Relaxed structures from a DFT study of SiMe3(NMe2) adsorbed on 4H-SiC(0001), with one OH on each top Si atom

They can include metastable forms and reference structures, such as a clean host or a free molecule. Learned potentials proposed many of the starting structures, and made any amorphous part.

A slab (C53H39NO12Si49), relaxed in r2SCAN+rVV10 with the first 36 atoms held:
154
Lattice="10.6518 0 0 -5.3259 9.2248 0 0 0 32" pbc="T T F"
H 0 0 5
H 5.326 0 5
H 2.663 1.538 5
H 7.989 1.538 5
H 0 3.075 5
H 5.326 3.075 5
H -2.663 4.613 5
H 2.663 4.613 5
H 0 6.15 5
H 5.326 6.15 5
H -2.663 7.688 5
H 2.663 7.688 5
C 0 0 6.098
C 5.326 0 6.098
C 2.663 1.537 6.098
C 7.989 1.537 6.098
C 0 3.075 6.098
C 5.326 3.075 6.098
C -2.663 4.612 6.098
C 2.663 4.612 6.098
C 0 6.15 6.098
C 5.326 6.15 6.098
C -2.663 7.687 6.098
C 2.663 7.687 6.098
Si 3.551 0 6.729
Si 8.877 0 6.729
Si 0.888 1.537 6.729
Si 6.213 1.537 6.729
Si -1.775 3.075 6.729
Si 3.551 3.075 6.729
Si 0.888 4.612 6.729
Si 6.213 4.612 6.729
Si -1.775 6.15 6.729
Si 3.551 6.15 6.729
Si -4.438 7.687 6.729
Si 0.888 7.687 6.729
C 3.551 0.001 8.617
C 8.877 0.001 8.616
C 0.887 1.537 8.617
C 6.214 1.535 8.617
C -1.775 3.076 8.617
C 3.551 3.076 8.616
C 0.887 4.611 8.617
C 6.215 4.611 8.617
C -1.775 6.151 8.617
C 3.551 6.151 8.616
C -4.438 7.687 8.617
C 0.888 7.685 8.617
Si 2.663 1.539 9.245
Si 7.989 1.538 9.246
Si -0.001 3.074 9.248
Si 5.326 3.073 9.244
Si -2.662 4.614 9.248
Si 2.663 4.614 9.245
Si 0 6.148 9.248
Si 5.327 6.148 9.245
Si -2.662 7.689 9.247
Si 2.663 7.689 9.245
Si -5.326 9.224 9.246
Si 0 9.222 9.246
C 2.663 1.542 11.128
C 7.99 1.541 11.129
C -0.001 3.072 11.133
C 5.326 3.07 11.125
C -2.661 4.617 11.133
C 2.664 4.616 11.126
C 0 6.145 11.132
C 5.327 6.146 11.127
C -2.662 7.692 11.131
C 2.664 7.691 11.127
C -0.001 9.219 11.13
C 5.327 9.221 11.129
Si 1.776 0.007 11.763
Si 7.101 0.005 11.762
Si 4.438 1.532 11.761
Si 9.765 1.532 11.766
Si 1.775 3.082 11.763
Si 7.101 3.08 11.761
Si -0.887 4.608 11.775
Si 4.439 4.606 11.759
Si -3.55 6.157 11.765
Si 1.776 6.155 11.762
Si -0.887 7.678 11.77
Si 4.439 7.681 11.761
C 7.106 3.088 13.649
C 4.446 4.595 13.649
C 1.782 6.165 13.648
C 1.781 0.018 13.655
C 7.106 0.014 13.654
C 4.443 1.522 13.651
C 9.77 1.522 13.659
C 1.781 3.092 13.654
C -0.882 4.599 13.677
C -3.546 6.168 13.656
C -0.882 7.669 13.665
C 4.444 7.672 13.652
Si 2.676 1.559 14.261
Si 7.999 1.555 14.26
Si 0.014 3.056 14.272
Si 5.339 3.056 14.259
Si -2.658 4.63 14.268
Si 2.678 4.633 14.257
Si 0.018 6.133 14.291
Si 5.336 6.131 14.259
Si -2.652 7.707 14.266
Si 2.676 7.703 14.259
Si -5.314 9.205 14.263
Si 0.011 9.209 14.26
O 2.775 1.638 15.912
O 8.091 1.621 15.91
O 0.137 2.966 15.921
O 5.432 2.983 15.91
O -2.614 4.686 15.911
O 2.775 4.713 15.907
O 0.244 6.103 15.912
O 5.423 6.054 15.909
O -2.562 7.804 15.918
O 2.791 7.79 15.91
O -5.21 9.124 15.914
O 0.1 9.159 15.912
H 1.978 2.028 16.307
H 7.284 1.975 16.316
H -0.651 2.587 16.341
H 4.63 2.608 16.309
H 7.212 5.022 16.294
H 1.974 5.117 16.283
H 4.619 5.681 16.308
H 1.986 8.149 16.314
H -3.361 8.201 16.301
H 4.645 8.744 16.317
H -0.717 8.822 16.313
H -0.421 5.946 16.62
H 8.588 3.324 17.772
H -3.432 6.373 17.938
H 1.545 5.967 18.213
H 0.262 7.886 18.159
H 0.833 4.373 18.497
N -0.518 5.987 18.599
H -1.455 7.873 18.581
C -1.863 3.371 18.842
C 0.811 5.417 18.813
C -0.485 7.432 18.817
H -0.925 2.85 19.048
C -3.429 6.027 18.973
H 6.369 5.357 19.103
H 7.995 2.826 19.36
Si -1.84 5.146 19.404
H -3.597 6.895 19.614
H 1.14 5.478 19.861
H -0.22 7.704 19.851
C -1.6 5.191 21.265
H -0.704 4.648 21.574
H -1.518 6.214 21.641
H -2.452 4.727 21.77

A slab (C53H39NO12Si49), relaxed in r2SCAN+rVV10 with the first 36 atoms held:
154
Lattice="10.6518 0 0 -5.3259 9.2248 0 0 0 32" pbc="T T F"
H 0 0 5
H 5.326 0 5
H 2.663 1.538 5
H 7.989 1.538 5
H 0 3.075 5
H 5.326 3.075 5
H -2.663 4.613 5
H 2.663 4.613 5
H 0 6.15 5
H 5.326 6.15 5
H -2.663 7.688 5
H 2.663 7.688 5
C 0 0 6.098
C 5.326 0 6.098
C 2.663 1.537 6.098
C 7.989 1.537 6.098
C 0 3.075 6.098
C 5.326 3.075 6.098
C -2.663 4.612 6.098
C 2.663 4.612 6.098
C 0 6.15 6.098
C 5.326 6.15 6.098
C -2.663 7.687 6.098
C 2.663 7.687 6.098
Si 3.551 0 6.729
Si 8.877 0 6.729
Si 0.888 1.537 6.729
Si 6.213 1.537 6.729
Si -1.775 3.075 6.729
Si 3.551 3.075 6.729
Si 0.888 4.612 6.729
Si 6.213 4.612 6.729
Si -1.775 6.15 6.729
Si 3.551 6.15 6.729
Si -4.438 7.687 6.729
Si 0.888 7.687 6.729
C 3.55 0.001 8.617
C 8.878 0.001 8.617
C 0.888 1.536 8.618
C 6.214 1.536 8.616
C -1.775 3.077 8.617
C 3.55 3.075 8.617
C 0.888 4.611 8.616
C 6.213 4.611 8.617
C -1.776 6.151 8.617
C 3.551 6.15 8.617
C -4.438 7.686 8.617
C 0.888 7.686 8.616
Si 2.662 1.538 9.248
Si 7.989 1.539 9.245
Si 0 3.074 9.246
Si 5.326 3.073 9.245
Si -2.663 4.614 9.246
Si 2.663 4.613 9.245
Si 0 6.148 9.245
Si 5.326 6.148 9.247
Si -2.663 7.689 9.248
Si 2.664 7.689 9.245
Si -5.325 9.223 9.248
Si 0 9.223 9.244
C 2.662 1.539 11.134
C 7.99 1.542 11.127
C 0 3.071 11.129
C 5.326 3.07 11.128
C -2.663 4.617 11.13
C 2.663 4.615 11.127
C 0 6.145 11.127
C 5.327 6.146 11.13
C -2.663 7.692 11.131
C 2.664 7.691 11.128
C -5.324 9.22 11.133
C 0.001 9.221 11.126
Si 1.776 0.003 11.776
Si 7.101 0.007 11.76
Si 4.438 1.53 11.763
Si 9.765 1.532 11.764
Si 1.775 3.08 11.765
Si 7.102 3.081 11.762
Si -0.888 4.606 11.764
Si 4.438 4.605 11.761
Si -3.55 6.157 11.767
Si 1.776 6.155 11.76
Si -0.886 7.682 11.761
Si 4.439 7.682 11.765
C 7.108 0.017 13.65
C 1.782 6.164 13.649
C -0.881 7.672 13.646
C 1.781 0.01 13.677
C 4.444 1.52 13.654
C 9.769 1.522 13.652
C 1.781 3.09 13.658
C 7.106 3.09 13.654
C -0.883 4.596 13.658
C 4.443 4.593 13.651
C -3.546 6.164 13.66
C 4.443 7.671 13.658
Si 2.677 1.554 14.27
Si 8.002 1.555 14.261
Si 0.011 3.055 14.265
Si 5.338 3.054 14.26
Si -2.652 4.628 14.265
Si 2.676 4.631 14.261
Si 0.014 6.133 14.259
Si 5.336 6.129 14.256
Si -2.646 7.696 14.286
Si 2.672 7.705 14.257
Si 0.013 9.203 14.257
Si 5.334 9.207 14.279
O 8.095 1.629 15.912
O 2.796 1.651 15.916
O 0.106 2.976 15.916
O 5.435 2.977 15.912
O -2.561 4.691 15.919
O 2.785 4.721 15.912
O 0.136 6.044 15.908
O 5.429 6.034 15.906
O -2.422 7.716 15.906
O 2.75 7.783 15.907
O 0.101 9.118 15.908
O -5.269 9.164 15.923
H 1.982 1.978 16.33
H 7.297 2.006 16.314
H -0.686 2.58 16.312
H 4.637 2.592 16.311
H 7.28 5.042 16.318
H 1.987 5.101 16.314
H 4.628 5.639 16.29
H -0.673 5.7 16.319
H 1.947 8.157 16.304
H -0.697 8.7 16.276
H 4.564 8.825 16.316
H -3.092 7.593 16.619
H 4.22 7.289 17.837
H 2.887 0.116 18.033
H 5.966 4.607 17.986
H -1.197 7.312 18.12
H 1.19 0.155 18.485
N -3.255 7.466 18.535
H -1.971 5.791 18.569
C -3.177 8.918 18.721
C -1.944 6.862 18.78
C 4.446 7.452 18.89
C 6.077 4.852 19.044
H 4.413 8.526 19.083
H 6.981 4.362 19.413
Si 6.067 6.686 19.395
H 3.639 6.998 19.473
H 5.232 4.394 19.567
H -2.886 9.195 19.745
H -1.598 7.005 19.816
C 6.289 6.925 21.243
H -4.385 7.982 21.521
H -3.419 6.507 21.6
H 5.485 6.428 21.791

A slab (C53H39NO12Si49), relaxed in r2SCAN+rVV10 with the first 36 atoms held:
154
Lattice="10.6518 0 0 -5.3259 9.2248 0 0 0 32" pbc="T T F"
H 0 0 5
H 5.326 0 5
H 2.663 1.538 5
H 7.989 1.538 5
H 0 3.075 5
H 5.326 3.075 5
H -2.663 4.613 5
H 2.663 4.613 5
H 0 6.15 5
H 5.326 6.15 5
H -2.663 7.688 5
H 2.663 7.688 5
C 0 0 6.098
C 5.326 0 6.098
C 2.663 1.537 6.098
C 7.989 1.537 6.098
C 0 3.075 6.098
C 5.326 3.075 6.098
C -2.663 4.612 6.098
C 2.663 4.612 6.098
C 0 6.15 6.098
C 5.326 6.15 6.098
C -2.663 7.687 6.098
C 2.663 7.687 6.098
Si 3.551 0 6.729
Si 8.877 0 6.729
Si 0.888 1.537 6.729
Si 6.213 1.537 6.729
Si -1.775 3.075 6.729
Si 3.551 3.075 6.729
Si 0.888 4.612 6.729
Si 6.213 4.612 6.729
Si -1.775 6.15 6.729
Si 3.551 6.15 6.729
Si -4.438 7.687 6.729
Si 0.888 7.687 6.729
C 3.551 0.001 8.617
C 8.877 0.001 8.616
C 0.888 1.537 8.617
C 6.213 1.536 8.617
C -1.775 3.076 8.616
C 3.551 3.076 8.617
C 0.887 4.612 8.617
C 6.214 4.61 8.617
C -1.775 6.151 8.617
C 3.551 6.151 8.616
C -4.437 7.686 8.617
C 0.888 7.686 8.617
Si 2.664 1.539 9.247
Si 7.989 1.539 9.245
Si 0 3.074 9.246
Si 5.326 3.072 9.247
Si -2.662 4.613 9.246
Si 2.663 4.614 9.245
Si -0.001 6.149 9.248
Si 5.326 6.148 9.244
Si -2.662 7.689 9.248
Si 2.663 7.689 9.245
Si -5.325 9.223 9.245
Si -0.001 9.223 9.248
C 2.664 1.542 11.131
C 7.989 1.542 11.127
C 0 3.072 11.129
C 5.325 3.069 11.13
C -2.662 4.616 11.129
C 2.663 4.617 11.128
C -0.001 6.148 11.133
C 5.326 6.145 11.126
C -2.661 7.692 11.133
C 2.664 7.691 11.127
C 0 9.22 11.132
C 5.327 9.221 11.127
Si 1.775 0.007 11.765
Si 7.102 0.006 11.763
Si 4.439 1.529 11.77
Si 9.764 1.532 11.761
Si 1.776 3.082 11.763
Si 7.101 3.08 11.762
Si -0.887 4.607 11.766
Si 4.438 4.607 11.761
Si -3.551 6.155 11.761
Si 1.775 6.157 11.763
Si -0.887 7.684 11.776
Si 4.439 7.681 11.759
C 7.108 0.015 13.648
C -3.546 6.164 13.649
C 4.446 7.67 13.649
C 1.78 0.019 13.655
C 4.444 1.519 13.665
C 9.77 1.522 13.652
C 1.781 3.093 13.655
C 7.106 3.089 13.654
C -0.882 4.597 13.659
C 4.443 4.598 13.651
C 1.781 6.168 13.654
C -0.882 7.675 13.677
Si 2.674 1.558 14.266
Si 8.002 1.554 14.259
Si 0.012 3.056 14.263
Si 5.337 3.06 14.26
Si -2.653 4.63 14.26
Si 2.675 4.634 14.261
Si 0.014 6.132 14.272
Si 5.339 6.131 14.259
Si -2.658 7.705 14.268
Si 2.678 7.708 14.257
Si -5.316 9.206 14.259
Si 0.017 9.209 14.291
O 8.117 1.64 15.91
O 2.765 1.654 15.917
O 0.116 2.974 15.914
O 5.427 3.01 15.912
O -2.559 4.697 15.91
O 2.775 4.713 15.912
O 0.137 6.04 15.921
O 5.433 6.059 15.91
O -2.614 7.763 15.911
O 2.775 7.787 15.908
O -5.229 9.129 15.909
O 0.242 9.177 15.913
H 7.311 1.999 16.314
H 1.966 2.051 16.302
H -0.681 2.594 16.317
H 4.61 2.675 16.314
H 1.978 5.103 16.307
H 7.288 5.054 16.317
H -0.65 5.658 16.34
H 4.63 5.686 16.309
H -3.44 8.099 16.294
H 1.974 8.191 16.285
H 4.62 8.756 16.308
H -0.427 9.028 16.618
H -2.048 6.422 17.784
H 1.88 0.23 17.942
H 5.582 1.755 18.158
H 1.537 9.06 18.217
H 0.825 7.469 18.519
H 3.862 1.744 18.569
N -0.526 9.085 18.605
C 4.831 1.305 18.814
C 0.804 8.517 18.823
C -1.868 6.47 18.857
C -3.436 9.124 18.982
H -0.938 5.944 19.084
H -4.291 8.459 19.129
H -2.676 5.931 19.36
Si -1.846 8.246 19.416
H 1.729 0.778 19.612
H 5.089 1.585 19.848
H 1.135 8.589 19.87
C -1.604 8.301 21.275
H 3.801 0.102 21.645
H -0.704 7.764 21.585
H -2.452 7.836 21.785

A slab (C53H39NO12Si49), relaxed in r2SCAN+rVV10 with the first 36 atoms held:
154
Lattice="10.6518 0 0 -5.3259 9.2248 0 0 0 32" pbc="T T F"
H 0 0 5
H 5.326 0 5
H 2.663 1.538 5
H 7.989 1.538 5
H 0 3.075 5
H 5.326 3.075 5
H -2.663 4.613 5
H 2.663 4.613 5
H 0 6.15 5
H 5.326 6.15 5
H -2.663 7.688 5
H 2.663 7.688 5
C 0 0 6.098
C 5.326 0 6.098
C 2.663 1.537 6.098
C 7.989 1.537 6.098
C 0 3.075 6.098
C 5.326 3.075 6.098
C -2.663 4.612 6.098
C 2.663 4.612 6.098
C 0 6.15 6.098
C 5.326 6.15 6.098
C -2.663 7.687 6.098
C 2.663 7.687 6.098
Si 3.551 0 6.729
Si 8.877 0 6.729
Si 0.888 1.537 6.729
Si 6.213 1.537 6.729
Si -1.775 3.075 6.729
Si 3.551 3.075 6.729
Si 0.888 4.612 6.729
Si 6.213 4.612 6.729
Si -1.775 6.15 6.729
Si 3.551 6.15 6.729
Si -4.438 7.687 6.729
Si 0.888 7.687 6.729
C 3.551 0.002 8.617
C 8.877 0 8.617
C 0.888 1.536 8.617
C 6.214 1.536 8.616
C -1.774 3.076 8.617
C 3.55 3.077 8.617
C 0.888 4.611 8.617
C 6.214 4.611 8.616
C -1.774 6.151 8.617
C 3.551 6.151 8.617
C -4.438 7.686 8.616
C 0.888 7.686 8.618
Si 2.663 1.54 9.247
Si 7.989 1.539 9.245
Si 0.001 3.073 9.247
Si 5.326 3.073 9.245
Si -2.662 4.614 9.245
Si 2.662 4.614 9.248
Si 0.001 6.148 9.248
Si 5.326 6.149 9.245
Si -2.662 7.689 9.245
Si 2.663 7.688 9.248
Si 0 9.224 9.246
Si 5.326 9.223 9.245
C 2.662 1.544 11.132
C 7.99 1.542 11.127
C 0.002 3.07 11.131
C 5.326 3.07 11.127
C -2.662 4.617 11.127
C 2.663 4.618 11.132
C 0.002 6.145 11.133
C 5.327 6.146 11.127
C -2.662 7.693 11.127
C 2.662 7.69 11.133
C 0 9.221 11.129
C 5.326 9.219 11.128
Si 1.775 0.006 11.762
Si 7.101 0.007 11.763
Si 4.438 1.532 11.764
Si 9.764 1.53 11.762
Si 1.777 3.085 11.771
Si 7.102 3.081 11.76
Si -0.888 4.606 11.764
Si 4.439 4.606 11.761
Si -3.549 6.157 11.76
Si 1.776 6.154 11.775
Si -0.887 7.682 11.763
Si 4.439 7.68 11.764
C 4.445 4.596 13.645
C -3.542 6.167 13.649
C 1.78 0.016 13.653
C 7.106 0.018 13.654
C 4.442 1.523 13.657
C 9.769 1.518 13.653
C 1.782 3.096 13.669
C 7.107 3.091 13.652
C -0.883 4.594 13.654
C 1.78 6.164 13.675
C -0.882 7.672 13.652
C 4.444 7.669 13.657
Si 2.673 1.555 14.265
Si 8.001 1.557 14.26
Si 0.01 3.055 14.261
Si 5.339 3.059 14.259
Si -2.652 4.631 14.26
Si 2.683 4.634 14.293
Si 0.006 6.13 14.272
Si 5.342 6.126 14.256
Si -2.65 7.707 14.262
Si 2.674 7.708 14.267
Si -5.314 9.204 14.262
Si 0.011 9.206 14.261
O 2.758 1.611 15.918
O 8.101 1.638 15.912
O 0.095 2.96 15.911
O 5.456 2.977 15.91
O -2.561 4.707 15.911
O 2.923 4.675 15.915
O 5.44 6.026 15.906
O 0.052 6.06 15.916
O -2.558 7.779 15.912
O 2.774 7.807 15.914
O -5.208 9.13 15.913
O 0.114 9.136 15.91
H 1.93 1.931 16.311
H 7.301 2.019 16.31
H -0.717 2.592 16.298
H 4.647 2.643 16.325
H 7.291 5.093 16.304
H 4.662 5.559 16.263
H -0.75 5.666 16.292
H -3.356 8.156 16.315
H 1.984 8.2 16.318
H -0.68 8.766 16.326
H 4.64 8.777 16.325
H 2.292 4.92 16.627
H 4.147 7.11 17.846
H 0.638 7.327 17.827
H 3.066 3.072 18.186
H 0.693 3.404 18.23
H 4.164 4.393 18.59
N 2.118 4.895 18.634
H 0.014 4.96 18.699
C 3.204 3.939 18.84
C 0.827 4.259 18.896
C 3.993 7.152 18.924
C 0.924 7.56 18.854
H 1.209 8.614 18.901
H 4.055 8.202 19.228
Si 2.33 6.464 19.41
H 4.818 6.627 19.412
H 0.039 7.434 19.483
H 3.254 3.568 19.876
H 0.735 3.902 19.933
C 2.279 6.286 21.276
H 3.081 5.643 21.647
H 1.33 5.87 21.621
H 2.399 7.262 21.755
